Relaxed structures from a DFT study of the reaction GaCH3(g) → GaCH3* (adsorption of a growth species) on clean AlN(0001)-2×2 with Al adatoms

They can include metastable forms and reference structures, such as a clean host or a free molecule. Learned potentials proposed many of the starting structures, and made any amorphous part.

A slab (Al51B3F9H9N48), relaxed in r2SCAN+rVV10 with the first 45 atoms held:
120
Lattice="10.7519 0 0 -5.3759 9.3114 0 0 0 30" pbc="T T F"
F 3.006 1.156 6
F 8.248 2.026 6
F -0.502 3.026 6
F -2.37 4.259 6
F 2.872 5.129 6
F 4.874 6.13 6
F 3.006 7.363 6
F -2.504 8.233 6
F -0.502 9.234 6
B 3.584 0 6.457
B -1.792 3.104 6.457
B 3.584 6.208 6.457
H 8.96 0 6.987
H 0.896 1.552 6.987
H 6.272 1.552 6.987
H 3.584 3.104 6.987
H 0.896 4.656 6.987
H 6.272 4.656 6.987
H -1.792 6.208 6.987
H -4.48 7.76 6.987
H 0.896 7.76 6.987
N 3.584 0 7.997
N 8.96 0 7.997
N 0.896 1.552 7.997
N 6.272 1.552 7.997
N -1.792 3.104 7.997
N 3.584 3.104 7.997
N 0.896 4.656 7.997
N 6.272 4.656 7.997
N -1.792 6.208 7.997
N 3.584 6.208 7.997
N -4.48 7.76 7.997
N 0.896 7.76 7.997
Al 1.792 0 8.585
Al 7.168 0 8.585
Al -0.896 1.552 8.585
Al 4.48 1.552 8.585
Al 1.792 3.104 8.585
Al 7.168 3.104 8.585
Al -0.896 4.656 8.585
Al 4.48 4.656 8.585
Al -3.584 6.208 8.585
Al 1.792 6.208 8.585
Al -0.896 7.76 8.585
Al 4.48 7.76 8.585
N 1.782 0.003 10.471
N -0.888 1.545 10.471
N 4.484 1.559 10.471
N 1.79 3.101 10.464
N 7.158 3.107 10.47
N 4.488 4.649 10.47
N -0.892 4.663 10.471
N 1.782 6.211 10.471
N 7.166 6.204 10.464
N -0.888 7.753 10.471
N 4.484 7.766 10.471
N 1.79 9.308 10.464
Al 8.96 0.003 11.089
Al 0.895 1.551 11.108
Al 6.274 1.554 11.089
Al 3.584 3.107 11.089
Al 8.959 3.101 11.069
Al 0.898 4.657 11.089
Al 6.271 4.654 11.108
Al -1.792 6.211 11.089
Al 3.583 6.205 11.069
Al -4.478 7.761 11.089
Al 0.895 7.758 11.109
Al -1.793 9.309 11.069
N 8.955 0.006 12.962
N 0.897 1.553 13.008
N 6.28 1.551 12.962
N 3.579 3.11 12.962
N 8.956 3.098 12.952
N 0.904 4.654 12.962
N 6.272 4.657 13.007
N -1.797 6.214 12.962
N 3.58 6.201 12.951
N -4.472 7.758 12.962
N 0.897 7.76 13.007
N -1.795 9.305 12.952
Al 7.176 0.015 13.599
Al 4.479 1.55 13.559
Al 9.838 1.553 13.593
Al 1.801 3.118 13.599
Al 7.178 3.089 13.593
Al -0.897 4.654 13.559
Al 4.462 4.657 13.594
Al -3.576 6.222 13.599
Al 1.803 6.193 13.594
Al -0.914 7.762 13.594
Al 4.479 7.758 13.559
Al -3.573 9.296 13.593
N 4.479 1.551 15.39
N -0.897 4.655 15.39
N 4.479 7.758 15.39
N 7.175 0.012 15.499
N 9.84 1.552 15.495
N 1.799 3.115 15.499
N 7.176 3.091 15.495
N 4.465 4.656 15.496
N -3.578 6.219 15.499
N 1.799 6.194 15.496
N -0.911 7.76 15.495
N -3.576 9.298 15.495
Al 0.895 1.55 15.944
Al 6.271 4.654 15.946
Al 0.895 7.758 15.947
Al 3.6 0.027 16.163
Al 6.24 1.552 16.162
Al -1.777 3.131 16.161
Al 3.6 3.075 16.161
Al 0.864 4.656 16.162
Al -1.776 6.179 16.161
Al 3.6 6.235 16.163
Al 6.24 7.759 16.161
Al 3.599 9.283 16.161
Al 4.481 1.551 17.981
Al -0.896 4.657 17.981
Al 4.482 7.761 17.981

A slab (Al51B3CF9GaH12N48), relaxed in r2SCAN+rVV10 with the first 45 atoms held:
125
Lattice="10.7519 0 0 -5.3759 9.3114 0 0 0 30" pbc="T T F"
F 3.006 1.156 6
F 8.248 2.026 6
F -0.502 3.026 6
F -2.37 4.259 6
F 2.872 5.129 6
F 4.874 6.13 6
F 3.006 7.363 6
F -2.504 8.233 6
F -0.502 9.234 6
B 3.584 0 6.457
B -1.792 3.104 6.457
B 3.584 6.208 6.457
H 8.96 0 6.987
H 0.896 1.552 6.987
H 6.272 1.552 6.987
H 3.584 3.104 6.987
H 0.896 4.656 6.987
H 6.272 4.656 6.987
H -1.792 6.208 6.987
H -4.48 7.76 6.987
H 0.896 7.76 6.987
N 3.584 0 7.997
N 8.96 0 7.997
N 0.896 1.552 7.997
N 6.272 1.552 7.997
N -1.792 3.104 7.997
N 3.584 3.104 7.997
N 0.896 4.656 7.997
N 6.272 4.656 7.997
N -1.792 6.208 7.997
N 3.584 6.208 7.997
N -4.48 7.76 7.997
N 0.896 7.76 7.997
Al 1.792 0 8.585
Al 7.168 0 8.585
Al -0.896 1.552 8.585
Al 4.48 1.552 8.585
Al 1.792 3.104 8.585
Al 7.168 3.104 8.585
Al -0.896 4.656 8.585
Al 4.48 4.656 8.585
Al -3.584 6.208 8.585
Al 1.792 6.208 8.585
Al -0.896 7.76 8.585
Al 4.48 7.76 8.585
N 1.784 0.002 10.477
N -0.887 1.544 10.471
N 4.483 1.558 10.472
N 1.791 3.1 10.465
N 7.158 3.105 10.467
N 4.486 4.648 10.467
N -0.892 4.665 10.47
N 1.781 6.211 10.471
N 7.167 6.207 10.459
N -0.89 7.754 10.477
N 4.486 7.768 10.47
N 1.789 9.308 10.465
Al 3.584 0 11.077
Al 8.959 0.002 11.088
Al 0.895 1.55 11.109
Al 6.273 1.555 11.09
Al 3.586 3.106 11.09
Al 8.959 3.103 11.064
Al 0.898 4.656 11.088
Al 6.273 4.656 11.1
Al -1.796 6.209 11.094
Al 3.584 6.206 11.064
Al -4.477 7.756 11.094
Al 0.895 7.758 11.109
N 8.959 3.101 12.94
N 3.582 6.206 12.94
N 8.949 0.006 12.962
N 0.896 1.552 13.011
N 6.275 1.552 12.965
N 3.582 3.107 12.965
N 0.906 4.649 12.962
N 6.275 4.66 12.979
N -1.803 6.211 12.969
N -4.472 7.751 12.969
N 0.897 7.76 13.011
N -1.793 9.31 12.97
Al 7.173 0.019 13.599
Al 4.484 1.559 13.57
Al 9.83 1.557 13.582
Al 1.806 3.118 13.599
Al 7.176 3.107 13.587
Al -0.897 4.652 13.559
Al 4.479 4.665 13.587
Al 1.809 6.187 13.582
Al 7.165 6.202 13.633
Al -0.915 7.752 13.588
Al 4.477 7.757 13.559
Al -3.581 9.291 13.588
N 4.489 1.566 15.436
N -0.887 4.652 15.393
N 4.472 7.765 15.394
N 7.156 0.015 15.512
N 9.834 1.548 15.481
N 1.811 3.101 15.512
N 7.19 3.091 15.454
N 4.458 4.668 15.453
N -3.585 6.207 15.526
N 1.8 6.186 15.481
N -0.907 7.756 15.497
N -3.582 9.3 15.497
Al 0.876 1.548 15.923
Al 0.903 7.74 15.923
Al 3.587 0.007 16.1
Al 6.27 1.591 16.127
Al -1.789 3.128 16.136
Al 3.62 3.121 16.129
Al 3.603 6.221 16.134
Al 6.261 4.637 16.17
Al 0.873 4.651 16.167
Al -1.788 6.17 16.164
Al 6.236 7.744 16.165
Al 3.592 9.289 16.168
Al 4.397 1.405 18.024
Al -0.886 4.64 17.978
Al 4.459 7.758 17.979
Ga 5.657 3.603 18.317
C 5.728 3.668 20.298
H 5.956 4.698 20.578
H 6.534 3.024 20.653
H 4.801 3.37 20.784

A slab (Al51B3CF9GaH12N48), relaxed in r2SCAN+rVV10 with the first 45 atoms held:
125
Lattice="10.7519 0 0 -5.3759 9.3114 0 0 0 30" pbc="T T F"
F 3.006 1.156 6
F 8.248 2.026 6
F -0.502 3.026 6
F -2.37 4.259 6
F 2.872 5.129 6
F 4.874 6.13 6
F 3.006 7.363 6
F -2.504 8.233 6
F -0.502 9.234 6
B 3.584 0 6.457
B -1.792 3.104 6.457
B 3.584 6.208 6.457
H 8.96 0 6.987
H 0.896 1.552 6.987
H 6.272 1.552 6.987
H 3.584 3.104 6.987
H 0.896 4.656 6.987
H 6.272 4.656 6.987
H -1.792 6.208 6.987
H -4.48 7.76 6.987
H 0.896 7.76 6.987
N 3.584 0 7.997
N 8.96 0 7.997
N 0.896 1.552 7.997
N 6.272 1.552 7.997
N -1.792 3.104 7.997
N 3.584 3.104 7.997
N 0.896 4.656 7.997
N 6.272 4.656 7.997
N -1.792 6.208 7.997
N 3.584 6.208 7.997
N -4.48 7.76 7.997
N 0.896 7.76 7.997
Al 1.792 0 8.585
Al 7.168 0 8.585
Al -0.896 1.552 8.585
Al 4.48 1.552 8.585
Al 1.792 3.104 8.585
Al 7.168 3.104 8.585
Al -0.896 4.656 8.585
Al 4.48 4.656 8.585
Al -3.584 6.208 8.585
Al 1.792 6.208 8.585
Al -0.896 7.76 8.585
Al 4.48 7.76 8.585
N 1.781 0.003 10.472
N -0.89 1.545 10.477
N 4.486 1.557 10.47
N 1.789 3.101 10.464
N 7.159 3.105 10.466
N -0.892 4.66 10.47
N 4.486 4.65 10.467
N 1.783 6.212 10.472
N 7.166 6.207 10.46
N -0.887 7.754 10.471
N 4.483 7.767 10.472
N 1.792 9.309 10.47
Al 8.961 0.001 11.096
Al 0.895 1.55 11.109
Al 6.275 1.558 11.094
Al 3.586 3.106 11.084
Al 8.954 3.102 11.075
Al 0.898 4.659 11.088
Al 6.273 4.652 11.1
Al -1.792 6.209 11.084
Al 3.584 6.206 11.07
Al -4.479 7.76 11.09
Al 0.895 7.758 11.109
Al -1.794 9.31 11.068
N 8.958 0.001 12.981
N 0.896 1.554 13.011
N 6.28 1.557 12.969
N 3.58 3.105 12.951
N 8.95 3.1 12.959
N 0.906 4.659 12.962
N 6.274 4.653 12.98
N -1.794 6.21 12.952
N 3.584 6.205 12.954
N -4.477 7.757 12.965
N 0.896 7.761 13.011
N -1.801 9.306 12.952
Al 7.168 0.02 13.594
Al 4.477 1.551 13.559
Al 9.836 1.563 13.588
Al 1.807 3.124 13.588
Al 7.166 3.109 13.628
Al 4.479 4.65 13.587
Al -0.897 4.656 13.559
Al -3.578 6.204 13.593
Al 1.808 6.194 13.593
Al 4.484 7.749 13.57
Al -0.922 7.758 13.583
Al -3.577 9.292 13.594
N 4.472 1.545 15.394
N -0.888 4.658 15.394
N 4.488 7.743 15.436
N 7.169 0.01 15.501
N 9.844 1.555 15.498
N 1.798 3.124 15.485
N 7.168 3.104 15.522
N 4.457 4.644 15.453
N -3.563 6.22 15.458
N 1.812 6.209 15.508
N -0.918 7.764 15.482
N -3.595 9.296 15.508
Al 0.902 1.569 15.922
Al 0.876 7.76 15.923
Al 3.603 3.09 16.134
Al -1.789 6.184 16.135
Al 3.619 6.189 16.128
Al 6.27 7.721 16.128
Al 3.587 9.304 16.101
Al 3.591 0.023 16.168
Al 6.237 1.568 16.164
Al -1.789 3.141 16.165
Al 0.872 4.66 16.167
Al 6.26 4.673 16.17
Al 4.461 1.556 17.978
Al -0.888 4.674 17.978
Al 4.4 7.904 18.023
Ga 5.657 5.7 18.321
C 5.683 5.618 20.302
H 6.278 4.746 20.58
H 4.676 5.498 20.701
H 6.133 6.505 20.746

A slab (Al51B3CF9GaH12N48), relaxed in r2SCAN+rVV10 with the first 45 atoms held:
125
Lattice="10.7519 0 0 -5.3759 9.3114 0 0 0 30" pbc="T T F"
F 3.006 1.156 6
F 8.248 2.026 6
F -0.502 3.026 6
F -2.37 4.259 6
F 2.872 5.129 6
F 4.874 6.13 6
F 3.006 7.363 6
F -2.504 8.233 6
F -0.502 9.234 6
B 3.584 0 6.457
B -1.792 3.104 6.457
B 3.584 6.208 6.457
H 8.96 0 6.987
H 0.896 1.552 6.987
H 6.272 1.552 6.987
H 3.584 3.104 6.987
H 0.896 4.656 6.987
H 6.272 4.656 6.987
H -1.792 6.208 6.987
H -4.48 7.76 6.987
H 0.896 7.76 6.987
N 3.584 0 7.997
N 8.96 0 7.997
N 0.896 1.552 7.997
N 6.272 1.552 7.997
N -1.792 3.104 7.997
N 3.584 3.104 7.997
N 0.896 4.656 7.997
N 6.272 4.656 7.997
N -1.792 6.208 7.997
N 3.584 6.208 7.997
N -4.48 7.76 7.997
N 0.896 7.76 7.997
Al 1.792 0 8.585
Al 7.168 0 8.585
Al -0.896 1.552 8.585
Al 4.48 1.552 8.585
Al 1.792 3.104 8.585
Al 7.168 3.104 8.585
Al -0.896 4.656 8.585
Al 4.48 4.656 8.585
Al -3.584 6.208 8.585
Al 1.792 6.208 8.585
Al -0.896 7.76 8.585
Al 4.48 7.76 8.585
N 1.783 0.004 10.472
N 7.166 -0.001 10.461
N -0.887 1.547 10.471
N 4.483 1.56 10.472
N 1.792 3.101 10.47
N 7.157 3.107 10.472
N 4.486 4.648 10.477
N -0.89 4.661 10.47
N 1.784 6.209 10.466
N 7.165 6.204 10.464
N -0.89 7.754 10.467
N 4.484 7.764 10.47
Al 8.96 0.001 11.084
Al 0.895 1.55 11.109
Al 6.273 1.552 11.09
Al 3.586 3.104 11.097
Al 8.958 3.102 11.068
Al 0.899 4.662 11.094
Al 6.271 4.654 11.109
Al -1.79 6.209 11.084
Al 3.578 6.206 11.075
Al -4.478 7.762 11.088
Al 0.897 7.756 11.1
Al -1.792 9.309 11.071
N 8.958 0.003 12.951
N 6.275 1.549 12.965
N 0.896 1.553 13.011
N 3.582 3.105 12.981
N 8.951 3.098 12.952
N 0.904 4.661 12.97
N 6.272 4.657 13.011
N -1.796 6.209 12.951
N 3.574 6.204 12.959
N -4.47 7.763 12.962
N 0.899 7.757 12.979
N -1.792 9.308 12.955
Al 4.484 1.541 13.57
Al 9.83 1.551 13.583
Al 1.793 3.124 13.594
Al 7.175 3.084 13.594
Al -0.899 4.655 13.559
Al 4.461 4.667 13.588
Al -3.569 6.228 13.588
Al 1.791 6.213 13.628
Al -0.897 7.753 13.587
Al 4.479 7.76 13.559
Al -3.568 9.297 13.593
Al 1.798 9.308 13.593
N 4.488 1.535 15.436
N -0.903 4.649 15.394
N 4.488 7.762 15.394
N 1.811 0.001 15.508
N 7.189 0.012 15.457
N 9.834 1.556 15.482
N 1.794 3.114 15.502
N 7.157 3.088 15.509
N 4.469 4.659 15.497
N -3.577 6.228 15.485
N 1.792 6.207 15.522
N -0.918 7.747 15.454
Al 0.876 1.553 15.923
Al 6.279 4.672 15.923
Al 6.269 1.513 16.129
Al 3.589 3.096 16.101
Al -1.773 6.193 16.134
Al -1.758 9.293 16.129
Al 3.587 9.288 16.134
Al -1.784 3.126 16.168
Al 0.861 4.671 16.165
Al 3.588 6.245 16.165
Al 0.885 7.776 16.17
Al 6.248 7.764 16.168
Al 4.398 1.695 18.025
Al -0.915 4.659 17.978
Al 4.488 7.779 17.978
Ga 0.293 8.808 18.321
C 0.346 8.745 20.303
H 0.851 7.819 20.584
H 6.282 0.275 20.711
H -0.653 8.745 20.737

A slab (Al51B3CF9GaH12N48), relaxed in r2SCAN+rVV10 with the first 45 atoms held:
125
Lattice="10.7519 0 0 -5.3759 9.3114 0 0 0 30" pbc="T T F"
F 3.006 1.156 6
F 8.248 2.026 6
F -0.502 3.026 6
F -2.37 4.259 6
F 2.872 5.129 6
F 4.874 6.13 6
F 3.006 7.363 6
F -2.504 8.233 6
F -0.502 9.234 6
B 3.584 0 6.457
B -1.792 3.104 6.457
B 3.584 6.208 6.457
H 8.96 0 6.987
H 0.896 1.552 6.987
H 6.272 1.552 6.987
H 3.584 3.104 6.987
H 0.896 4.656 6.987
H 6.272 4.656 6.987
H -1.792 6.208 6.987
H -4.48 7.76 6.987
H 0.896 7.76 6.987
N 3.584 0 7.997
N 8.96 0 7.997
N 0.896 1.552 7.997
N 6.272 1.552 7.997
N -1.792 3.104 7.997
N 3.584 3.104 7.997
N 0.896 4.656 7.997
N 6.272 4.656 7.997
N -1.792 6.208 7.997
N 3.584 6.208 7.997
N -4.48 7.76 7.997
N 0.896 7.76 7.997
Al 1.792 0 8.585
Al 7.168 0 8.585
Al -0.896 1.552 8.585
Al 4.48 1.552 8.585
Al 1.792 3.104 8.585
Al 7.168 3.104 8.585
Al -0.896 4.656 8.585
Al 4.48 4.656 8.585
Al -3.584 6.208 8.585
Al 1.792 6.208 8.585
Al -0.896 7.76 8.585
Al 4.48 7.76 8.585
N 1.781 0.006 10.468
N 7.169 0 10.466
N -0.892 1.547 10.473
N 4.485 1.561 10.47
N 1.791 3.104 10.466
N 7.159 3.103 10.473
N 4.484 4.648 10.473
N -0.891 4.66 10.47
N 1.786 6.208 10.473
N 7.165 6.202 10.461
N -0.885 7.753 10.468
N 4.481 7.766 10.47
Al 3.584 0 11.061
Al 8.963 0.002 11.097
Al 0.892 1.556 11.101
Al 6.272 1.552 11.097
Al 3.584 3.104 11.097
Al 8.958 3.104 11.078
Al 6.268 4.648 11.101
Al 0.896 4.659 11.096
Al -1.79 6.208 11.08
Al 3.585 6.206 11.077
Al -4.481 7.761 11.08
Al 0.902 7.758 11.101
N -1.796 6.212 12.947
N -4.474 7.758 12.947
N -1.794 9.307 12.936
N 8.963 0.003 12.976
N 6.273 1.545 12.977
N 0.889 1.566 12.992
N 3.577 3.102 12.976
N 8.955 3.106 12.966
N 6.265 4.644 12.993
N 0.897 4.66 12.976
N 3.589 6.204 12.966
N 0.912 7.761 12.992
Al 7.181 0.011 13.603
Al 4.47 1.535 13.586
Al 9.839 1.56 13.597
Al 1.794 3.121 13.603
Al 7.172 3.087 13.598
Al -0.906 4.669 13.586
Al 4.463 4.651 13.598
Al -3.58 6.214 13.564
Al 1.807 6.197 13.597
Al -0.904 7.761 13.558
Al 4.497 7.758 13.586
Al -3.579 9.306 13.558
N 1.783 0.015 15.427
N 4.454 1.507 15.435
N -0.922 4.698 15.435
N 7.159 6.191 15.433
N -0.878 7.759 15.427
N 4.53 7.759 15.435
N 7.193 0.006 15.509
N 9.837 1.571 15.505
N 1.785 3.128 15.509
N 7.161 3.078 15.506
N 4.461 4.637 15.505
N 1.818 6.201 15.505
Al 0.895 1.552 15.938
Al 6.271 4.654 15.937
Al 0.896 7.758 15.939
Al 6.233 1.53 16.167
Al -1.792 3.147 16.167
Al 3.584 3.059 16.167
Al 0.859 4.677 16.167
Al 3.622 6.229 16.168
Al -1.83 6.274 16.164
Al -4.403 7.76 16.164
Al -1.831 9.243 16.162
Al 3.622 9.29 16.167
Al 4.468 1.532 18.008
Al -0.905 4.676 18.008
Al 4.502 7.761 18.008
Ga -2.685 7.766 18.222
C -2.686 7.763 20.186
H -3.18 6.865 20.562
H -1.664 7.783 20.567
H -3.217 8.637 20.567

A slab (Al51B3CF9GaH12N48), relaxed in r2SCAN+rVV10 with the first 45 atoms held:
125
Lattice="10.7519 0 0 -5.3759 9.3114 0 0 0 30" pbc="T T F"
F 3.006 1.156 6
F 8.248 2.026 6
F -0.502 3.026 6
F -2.37 4.259 6
F 2.872 5.129 6
F 4.874 6.13 6
F 3.006 7.363 6
F -2.504 8.233 6
F -0.502 9.234 6
B 3.584 0 6.457
B -1.792 3.104 6.457
B 3.584 6.208 6.457
H 8.96 0 6.987
H 0.896 1.552 6.987
H 6.272 1.552 6.987
H 3.584 3.104 6.987
H 0.896 4.656 6.987
H 6.272 4.656 6.987
H -1.792 6.208 6.987
H -4.48 7.76 6.987
H 0.896 7.76 6.987
N 3.584 0 7.997
N 8.96 0 7.997
N 0.896 1.552 7.997
N 6.272 1.552 7.997
N -1.792 3.104 7.997
N 3.584 3.104 7.997
N 0.896 4.656 7.997
N 6.272 4.656 7.997
N -1.792 6.208 7.997
N 3.584 6.208 7.997
N -4.48 7.76 7.997
N 0.896 7.76 7.997
Al 1.792 0 8.585
Al 7.168 0 8.585
Al -0.896 1.552 8.585
Al 4.48 1.552 8.585
Al 1.792 3.104 8.585
Al 7.168 3.104 8.585
Al -0.896 4.656 8.585
Al 4.48 4.656 8.585
Al -3.584 6.208 8.585
Al 1.792 6.208 8.585
Al -0.896 7.76 8.585
Al 4.48 7.76 8.585
N 1.785 0 10.473
N -0.885 1.545 10.468
N 4.481 1.559 10.47
N 1.793 3.103 10.466
N 7.157 3.109 10.468
N -0.891 4.665 10.469
N 4.484 4.65 10.473
N -3.585 6.208 10.466
N 1.784 6.207 10.473
N -0.892 7.752 10.473
N 4.485 7.764 10.47
N 1.789 9.306 10.461
Al 8.962 0 11.08
Al 0.902 1.55 11.101
Al 6.271 1.553 11.08
Al -1.792 3.104 11.061
Al 3.587 3.105 11.097
Al 0.896 4.656 11.096
Al 6.268 4.66 11.101
Al -1.792 6.208 11.097
Al 3.582 6.208 11.077
Al -4.48 7.762 11.097
Al 0.892 7.752 11.101
Al -1.791 9.31 11.077
N 8.956 0.004 12.947
N 6.278 1.551 12.947
N 8.957 3.099 12.936
N 0.912 1.553 12.992
N 3.587 3.107 12.976
N 0.897 4.649 12.976
N 6.265 4.67 12.992
N -1.799 6.205 12.976
N 3.579 6.21 12.966
N 0.889 7.748 12.993
N -4.479 7.764 12.977
N -1.787 9.308 12.966
Al 7.171 0.006 13.565
Al 4.497 1.55 13.587
Al 9.848 1.553 13.558
Al 1.805 3.115 13.603
Al 7.173 3.098 13.558
Al -0.906 4.639 13.585
Al 4.463 4.664 13.597
Al -3.581 6.225 13.603
Al 1.797 6.19 13.598
Al -0.913 7.755 13.598
Al 4.47 7.773 13.586
Al -3.569 9.301 13.597
N -0.878 1.552 15.428
N 4.529 1.551 15.435
N 7.159 3.119 15.427
N -0.922 4.611 15.434
N 4.454 7.802 15.435
N 1.782 9.295 15.433
N 1.817 3.11 15.509
N 4.46 4.675 15.504
N -3.591 6.232 15.509
N 1.785 6.182 15.505
N -0.915 7.741 15.505
N -3.558 9.304 15.505
Al 0.896 1.55 15.938
Al 6.27 4.655 15.937
Al 0.895 7.757 15.937
Al 3.622 0.022 16.168
Al 8.921 0.067 16.166
Al 6.349 1.552 16.164
Al 8.921 3.037 16.162
Al 3.621 3.082 16.167
Al 0.857 4.634 16.169
Al -1.791 6.163 16.168
Al 3.584 6.251 16.168
Al 6.234 7.781 16.167
Al 4.502 1.554 18.009
Al -0.909 4.635 18.01
Al 4.47 7.779 18.008
Ga 8.064 1.561 18.223
C 8.05 1.548 20.186
H 7.602 0.625 20.555
H 9.067 1.623 20.575
H 7.47 2.391 20.566

A slab (Al51B3CF9GaH12N48), relaxed in r2SCAN+rVV10 with the first 45 atoms held:
125
Lattice="10.7519 0 0 -5.3759 9.3114 0 0 0 30" pbc="T T F"
F 3.006 1.156 6
F 8.248 2.026 6
F -0.502 3.026 6
F -2.37 4.259 6
F 2.872 5.129 6
F 4.874 6.13 6
F 3.006 7.363 6
F -2.504 8.233 6
F -0.502 9.234 6
B 3.584 0 6.457
B -1.792 3.104 6.457
B 3.584 6.208 6.457
H 8.96 0 6.987
H 0.896 1.552 6.987
H 6.272 1.552 6.987
H 3.584 3.104 6.987
H 0.896 4.656 6.987
H 6.272 4.656 6.987
H -1.792 6.208 6.987
H -4.48 7.76 6.987
H 0.896 7.76 6.987
N 3.584 0 7.997
N 8.96 0 7.997
N 0.896 1.552 7.997
N 6.272 1.552 7.997
N -1.792 3.104 7.997
N 3.584 3.104 7.997
N 0.896 4.656 7.997
N 6.272 4.656 7.997
N -1.792 6.208 7.997
N 3.584 6.208 7.997
N -4.48 7.76 7.997
N 0.896 7.76 7.997
Al 1.792 0 8.585
Al 7.168 0 8.585
Al -0.896 1.552 8.585
Al 4.48 1.552 8.585
Al 1.792 3.104 8.585
Al 7.168 3.104 8.585
Al -0.896 4.656 8.585
Al 4.48 4.656 8.585
Al -3.584 6.208 8.585
Al 1.792 6.208 8.585
Al -0.896 7.76 8.585
Al 4.48 7.76 8.585
N 1.782 0.004 10.47
N -0.889 1.546 10.47
N 4.484 1.559 10.47
N 1.79 3.1 10.464
N 7.159 3.11 10.47
N 4.488 4.65 10.47
N -0.892 4.664 10.472
N 1.783 6.21 10.473
N 7.167 6.205 10.466
N -0.888 7.753 10.47
N 4.483 7.765 10.472
N 1.79 9.306 10.463
Al 8.96 0.002 11.088
Al 0.894 1.55 11.107
Al 6.277 1.554 11.082
Al 3.584 3.108 11.088
Al 8.959 3.102 11.069
Al 0.898 4.656 11.09
Al 6.27 4.656 11.11
Al -1.79 6.212 11.092
Al 3.584 6.204 11.073
Al -4.478 7.762 11.09
Al 0.894 7.756 11.109
Al -1.794 9.308 11.069
N 6.287 1.55 12.949
N -1.795 9.306 12.95
N 8.955 0.004 12.961
N 0.894 1.553 13.005
N 3.579 3.109 12.96
N 8.956 3.1 12.951
N 0.902 4.652 12.963
N 6.269 4.661 13.011
N -1.794 6.218 12.968
N 3.583 6.198 12.957
N -4.473 7.761 12.963
N 0.893 7.756 13.01
Al 4.49 1.55 13.546
Al 7.175 0.014 13.592
Al 9.835 1.553 13.592
Al 1.8 3.115 13.598
Al 7.177 3.089 13.588
Al -0.898 4.654 13.565
Al 4.459 4.651 13.605
Al -3.574 6.228 13.597
Al 1.804 6.187 13.591
Al -0.917 7.768 13.606
Al 4.478 7.758 13.564
Al -3.573 9.3 13.593
N 4.515 1.551 15.377
N -0.899 4.656 15.397
N 4.478 7.757 15.396
N 7.167 0.005 15.486
N 9.832 1.552 15.493
N 1.803 3.107 15.496
N 7.167 3.097 15.486
N 4.465 4.636 15.521
N -3.572 6.232 15.498
N 1.804 6.182 15.494
N -0.91 7.78 15.521
N -3.57 9.308 15.493
Al 0.886 1.551 15.943
Al 6.281 4.666 15.917
Al 0.905 7.748 15.919
Al 3.609 0.081 16.175
Al 6.24 1.55 16.178
Al 3.608 3.024 16.173
Al -1.791 3.127 16.166
Al 0.867 4.644 16.159
Al -1.772 6.188 16.17
Al 3.603 6.227 16.17
Al 6.244 7.771 16.159
Al 3.586 9.287 16.165
Al -0.896 4.649 17.984
Al 4.482 7.768 17.983
Al 3.9 1.558 18.376
Ga 6.215 1.519 18.798
H 8.661 1.617 19.585
C 7.701 1.47 20.077
H 7.697 0.501 20.58
H 7.549 2.243 20.832
